Relaxed structures from a DFT study of TaHF4 adsorbed on Al-terminated Al3Ta(110)

They can include metastable forms and reference structures, such as a clean host or a free molecule. Learned potentials proposed many of the starting structures, and made any amorphous part.

A slab (Al66F4HTa19), relaxed in rev-vdW-DF2 with the first 48 atoms held:
90
Lattice="10.8783 0 0 -2.7196 12.8247 0 0 0 25" pbc="T T F"
Al 1.36 2.138 6
Al 4.079 2.138 6
Al 6.799 2.138 6
Al 9.518 2.138 6
Al -1.36 6.412 6
Al 1.36 6.412 6
Al 4.079 6.412 6
Al 6.799 6.412 6
Al -1.36 10.687 6
Al 1.36 10.687 6
Al 4.079 10.687 6
Al 6.799 10.687 6
Al 0 0 7.36
Ta 2.72 0 7.36
Al 5.439 0 7.36
Ta 8.159 0 7.36
Ta 0 4.275 7.36
Al 2.72 4.275 7.36
Ta 5.439 4.275 7.36
Al 8.159 4.275 7.36
Al 0 8.55 7.36
Ta 2.72 8.55 7.36
Al 5.439 8.55 7.36
Ta 8.159 8.55 7.36
Al 1.36 2.138 8.72
Al 4.079 2.138 8.72
Al 6.799 2.138 8.72
Al 9.518 2.138 8.72
Al -1.36 6.412 8.72
Al 1.36 6.412 8.72
Al 4.079 6.412 8.72
Al 6.799 6.412 8.72
Al -1.36 10.687 8.72
Al 1.36 10.687 8.72
Al 4.079 10.687 8.72
Al 6.799 10.687 8.72
Ta 0 0 10.079
Al 2.72 0 10.079
Ta 5.439 0 10.079
Al 8.159 0 10.079
Al 0 4.275 10.079
Ta 2.72 4.275 10.079
Al 5.439 4.275 10.079
Ta 8.159 4.275 10.079
Ta 0 8.55 10.079
Al 2.72 8.55 10.079
Ta 5.439 8.55 10.079
Al 8.159 8.55 10.079
Al 1.361 2.131 11.395
Al 4.08 2.138 11.432
Al 6.798 2.137 11.411
Al 9.519 2.131 11.391
Al -1.36 6.42 11.402
Al 1.36 6.419 11.395
Al 4.079 6.414 11.419
Al 6.799 6.412 11.422
Al -1.359 10.688 11.417
Al 1.361 10.693 11.419
Al 4.079 10.688 11.421
Al 6.799 10.681 11.417
Ta 2.721 0.021 12.798
Ta 8.161 0.012 12.794
Ta -0.001 4.273 12.769
Ta 5.442 4.271 12.771
Ta 2.718 8.535 12.8
Ta 8.159 8.533 12.791
Al 2.707 4.275 12.939
Al 8.176 4.268 12.945
Al -0.003 8.568 12.995
Al -2.716 12.806 12.988
Al 5.437 0.052 13.066
Al 5.435 8.533 13.052
Al 1.337 2.132 14.019
Al 9.558 2.124 14.01
Al -1.342 6.423 14.035
Al 1.315 6.421 14.016
Al 6.864 2.146 14.102
Al 4.016 6.409 14.126
Al 6.834 6.416 14.132
Al -1.359 10.688 14.056
Al 1.364 10.693 14.06
Al 4.076 10.695 14.063
Al 6.796 10.689 14.06
Al 4.027 2.173 14.168
Ta 5.528 4.385 15.602
F 6.851 2.79 15.849
H 6.725 5.821 15.775
F 4.149 2.789 15.93
F 4.003 5.735 15.914
F 5.77 4.485 17.506

A slab (Al66F4HTa19), relaxed in rev-vdW-DF2 with the first 48 atoms held:
90
Lattice="10.8783 0 0 -2.7196 12.8247 0 0 0 25" pbc="T T F"
Al 1.36 2.138 6
Al 4.079 2.138 6
Al 6.799 2.138 6
Al 9.518 2.138 6
Al -1.36 6.412 6
Al 1.36 6.412 6
Al 4.079 6.412 6
Al 6.799 6.412 6
Al -1.36 10.687 6
Al 1.36 10.687 6
Al 4.079 10.687 6
Al 6.799 10.687 6
Al 0 0 7.36
Ta 2.72 0 7.36
Al 5.439 0 7.36
Ta 8.159 0 7.36
Ta 0 4.275 7.36
Al 2.72 4.275 7.36
Ta 5.439 4.275 7.36
Al 8.159 4.275 7.36
Al 0 8.55 7.36
Ta 2.72 8.55 7.36
Al 5.439 8.55 7.36
Ta 8.159 8.55 7.36
Al 1.36 2.138 8.72
Al 4.079 2.138 8.72
Al 6.799 2.138 8.72
Al 9.518 2.138 8.72
Al -1.36 6.412 8.72
Al 1.36 6.412 8.72
Al 4.079 6.412 8.72
Al 6.799 6.412 8.72
Al -1.36 10.687 8.72
Al 1.36 10.687 8.72
Al 4.079 10.687 8.72
Al 6.799 10.687 8.72
Ta 0 0 10.079
Al 2.72 0 10.079
Ta 5.439 0 10.079
Al 8.159 0 10.079
Al 0 4.275 10.079
Ta 2.72 4.275 10.079
Al 5.439 4.275 10.079
Ta 8.159 4.275 10.079
Ta 0 8.55 10.079
Al 2.72 8.55 10.079
Ta 5.439 8.55 10.079
Al 8.159 8.55 10.079
Al 1.354 2.139 11.41
Al 4.078 2.14 11.427
Al 6.797 2.144 11.399
Al 9.517 2.146 11.4
Al -1.361 6.417 11.412
Al 1.363 6.415 11.419
Al 4.082 6.411 11.419
Al 6.798 6.408 11.414
Al -1.364 10.689 11.408
Al 1.361 10.684 11.421
Al 4.081 10.68 11.4
Al 6.798 10.679 11.404
Ta 2.679 0.006 12.838
Ta -0.005 4.278 12.775
Ta 5.439 4.253 12.8
Ta 2.725 8.564 12.802
Ta 8.157 8.551 12.776
Ta 5.45 12.823 12.768
Al 2.737 12.82 12.926
Al 10.846 0.014 12.992
Al 2.732 4.253 13.016
Al 8.155 4.291 12.992
Al 5.442 8.533 12.999
Al 0.013 8.571 13.027
Al 6.841 2.138 14.023
Al 9.484 2.159 14.028
Al -1.357 6.417 14.049
Al 4.127 10.685 14.023
Al 6.784 10.673 14.04
Al 1.285 2.256 14.101
Al 1.361 6.409 14.06
Al 4.078 6.408 14.063
Al 6.798 6.41 14.051
Al -1.411 10.605 14.076
Al 1.45 10.715 14.141
Al 4.179 2.081 14.158
Ta -0.262 12.78 15.532
H -0.851 10.968 15.661
F 1.734 2.014 15.829
F 4.064 1.259 15.887
F 1.311 11.468 15.903
F -2.032 12.722 16.272

A slab (Al66F4HTa19), relaxed in rev-vdW-DF2 with the first 48 atoms held:
90
Lattice="10.8783 0 0 -2.7196 12.8247 0 0 0 25" pbc="T T F"
Al 1.36 2.138 6
Al 4.079 2.138 6
Al 6.799 2.138 6
Al 9.518 2.138 6
Al -1.36 6.412 6
Al 1.36 6.412 6
Al 4.079 6.412 6
Al 6.799 6.412 6
Al -1.36 10.687 6
Al 1.36 10.687 6
Al 4.079 10.687 6
Al 6.799 10.687 6
Al 0 0 7.36
Ta 2.72 0 7.36
Al 5.439 0 7.36
Ta 8.159 0 7.36
Ta 0 4.275 7.36
Al 2.72 4.275 7.36
Ta 5.439 4.275 7.36
Al 8.159 4.275 7.36
Al 0 8.55 7.36
Ta 2.72 8.55 7.36
Al 5.439 8.55 7.36
Ta 8.159 8.55 7.36
Al 1.36 2.138 8.72
Al 4.079 2.138 8.72
Al 6.799 2.138 8.72
Al 9.518 2.138 8.72
Al -1.36 6.412 8.72
Al 1.36 6.412 8.72
Al 4.079 6.412 8.72
Al 6.799 6.412 8.72
Al -1.36 10.687 8.72
Al 1.36 10.687 8.72
Al 4.079 10.687 8.72
Al 6.799 10.687 8.72
Ta 0 0 10.079
Al 2.72 0 10.079
Ta 5.439 0 10.079
Al 8.159 0 10.079
Al 0 4.275 10.079
Ta 2.72 4.275 10.079
Al 5.439 4.275 10.079
Ta 8.159 4.275 10.079
Ta 0 8.55 10.079
Al 2.72 8.55 10.079
Ta 5.439 8.55 10.079
Al 8.159 8.55 10.079
Al 1.366 2.139 11.413
Al 4.078 2.132 11.401
Al 6.798 2.13 11.398
Al 9.519 2.133 11.422
Al -1.359 6.416 11.421
Al 1.366 6.411 11.414
Al 4.079 6.418 11.4
Al 6.799 6.42 11.399
Al -1.362 10.685 11.418
Al 1.361 10.682 11.41
Al 4.083 10.693 11.411
Al 6.799 10.69 11.418
Ta 8.16 0.017 12.796
Ta 0.026 4.275 12.842
Ta 5.422 4.276 12.768
Ta 8.159 8.535 12.8
Ta 2.729 8.552 12.772
Ta 0.008 12.82 12.776
Al 8.134 4.274 12.925
Al 10.869 0.019 13.02
Al -0.009 8.527 13.018
Al 5.446 8.573 12.99
Al 2.726 12.805 12.989
Al 2.741 4.276 13.093
Al 4.124 2.11 14.024
Al 6.764 2.133 14.022
Al 4.123 6.441 14.023
Al 6.762 6.418 14.021
Al 1.363 10.68 14.048
Al 4.087 10.691 14.05
Al 1.449 2.006 14.114
Al 9.428 2.168 14.141
Al 9.43 6.378 14.14
Al 1.452 6.545 14.117
Al -1.357 10.688 14.06
Al 6.807 10.69 14.061
Ta 0.276 4.275 15.48
H 2.051 4.273 15.636
F 1.054 2.31 15.869
F 9.599 2.907 15.876
F 9.601 5.645 15.876
F 1.057 6.237 15.871

A slab (Al66F4HTa19), relaxed in rev-vdW-DF2 with the first 48 atoms held:
90
Lattice="10.8783 0 0 -2.7196 12.8247 0 0 0 25" pbc="T T F"
Al 1.36 2.138 6
Al 4.079 2.138 6
Al 6.799 2.138 6
Al 9.518 2.138 6
Al -1.36 6.412 6
Al 1.36 6.412 6
Al 4.079 6.412 6
Al 6.799 6.412 6
Al -1.36 10.687 6
Al 1.36 10.687 6
Al 4.079 10.687 6
Al 6.799 10.687 6
Al 0 0 7.36
Ta 2.72 0 7.36
Al 5.439 0 7.36
Ta 8.159 0 7.36
Ta 0 4.275 7.36
Al 2.72 4.275 7.36
Ta 5.439 4.275 7.36
Al 8.159 4.275 7.36
Al 0 8.55 7.36
Ta 2.72 8.55 7.36
Al 5.439 8.55 7.36
Ta 8.159 8.55 7.36
Al 1.36 2.138 8.72
Al 4.079 2.138 8.72
Al 6.799 2.138 8.72
Al 9.518 2.138 8.72
Al -1.36 6.412 8.72
Al 1.36 6.412 8.72
Al 4.079 6.412 8.72
Al 6.799 6.412 8.72
Al -1.36 10.687 8.72
Al 1.36 10.687 8.72
Al 4.079 10.687 8.72
Al 6.799 10.687 8.72
Ta 0 0 10.079
Al 2.72 0 10.079
Ta 5.439 0 10.079
Al 8.159 0 10.079
Al 0 4.275 10.079
Ta 2.72 4.275 10.079
Al 5.439 4.275 10.079
Ta 8.159 4.275 10.079
Ta 0 8.55 10.079
Al 2.72 8.55 10.079
Ta 5.439 8.55 10.079
Al 8.159 8.55 10.079
Al 1.36 2.146 11.404
Al 4.078 2.145 11.4
Al 6.797 2.141 11.421
Al 9.522 2.136 11.408
Al -1.359 6.408 11.412
Al 1.361 6.417 11.414
Al 4.076 6.414 11.419
Al 6.795 6.409 11.419
Al -1.358 10.679 11.399
Al 1.361 10.681 11.399
Al 4.08 10.685 11.427
Al 6.804 10.686 11.41
Ta 2.708 0.002 12.768
Ta 0.001 4.274 12.775
Ta 5.433 4.261 12.802
Ta 8.164 8.547 12.775
Ta 2.719 8.571 12.801
Ta 5.48 12.819 12.837
Al 5.421 0.004 12.926
Al 2.716 4.292 12.998
Al 8.145 4.254 13.026
Al 0.003 8.533 12.993
Al 5.426 8.571 13.017
Al -2.688 12.81 12.992
Al 4.031 2.14 14.023
Al 1.375 2.152 14.04
Al 9.515 6.408 14.049
Al -1.326 10.665 14.027
Al 1.318 10.688 14.023
Al 6.708 2.11 14.141
Al 9.569 2.22 14.076
Al 1.36 6.414 14.051
Al 4.08 6.416 14.063
Al 6.797 6.416 14.06
Al 6.872 10.569 14.101
Al 3.98 10.744 14.158
Ta 8.421 0.046 15.533
H 9.009 1.859 15.66
F 6.427 10.812 15.829
F 6.849 1.359 15.904
F 4.096 11.567 15.887
F 10.189 0.106 16.277
